Relaxed crystal structures

Li2CrCl4 (Cmmm), relaxed in r2SCAN+rVV10:
{"group": "Cmmm", "cell": {"a": 7.048, "b": 10.879, "c": 3.505}, "sites": [["Cr", "2a", 0, 0, 0], ["Li", "4f", 0.25, 0.25, 0.5], ["Cl", "4i", 0, 0.2497, 0], ["Cl", "4h", 0.2353, 0, 0.5]]}

CrMoCl6 (R3), relaxed in r2SCAN+rVV10:
{"group": "R3", "cell": {"a": 6.106, "c": 17.223}, "sites": [["Cr", "3a", 0, 0, 0.3333], ["Mo", "3a", 0, 0, 0.6662], ["Cl", "9b", 0.3463, 0.9897, 0.0784], ["Cl", "9b", 0.644, 0.988, 0.9214]]}

LiCrVCl6 (R3), relaxed in r2SCAN+rVV10:
{"group": "R3", "cell": {"a": 6.137, "c": 17.193}, "sites": [["Li", "3a", 0, 0, 0], ["Cr", "3a", 0, 0, 0.3328], ["V", "3a", 0, 0, 0.6657], ["Cl", "9b", 0.3422, 0.9895, 0.0775], ["Cl", "9b", 0.6485, 0.9879, 0.9215]]}

CrBrCl (Pmn21), relaxed in r2SCAN+rVV10:
{"group": "Pmn2_1", "cell": {"a": 3.536, "b": 6.788, "c": 6.057}, "sites": [["Cr", "2a", 0, 0.7652, 0], ["Cl", "2a", 0, 0.1039, 0.2783], ["Br", "2a", 0, 0.3849, 0.7422]]}

CrBrCl (Pmn21), relaxed in r2SCAN:
{"group": "Pmn2_1", "cell": {"a": 3.583, "b": 6.225, "c": 6.897}, "sites": [["Cr", "2a", 0, 0.7653, 0], ["Cl", "2a", 0, 0.0297, 0.3609], ["Br", "2a", 0, 0.4663, 0.6499]]}
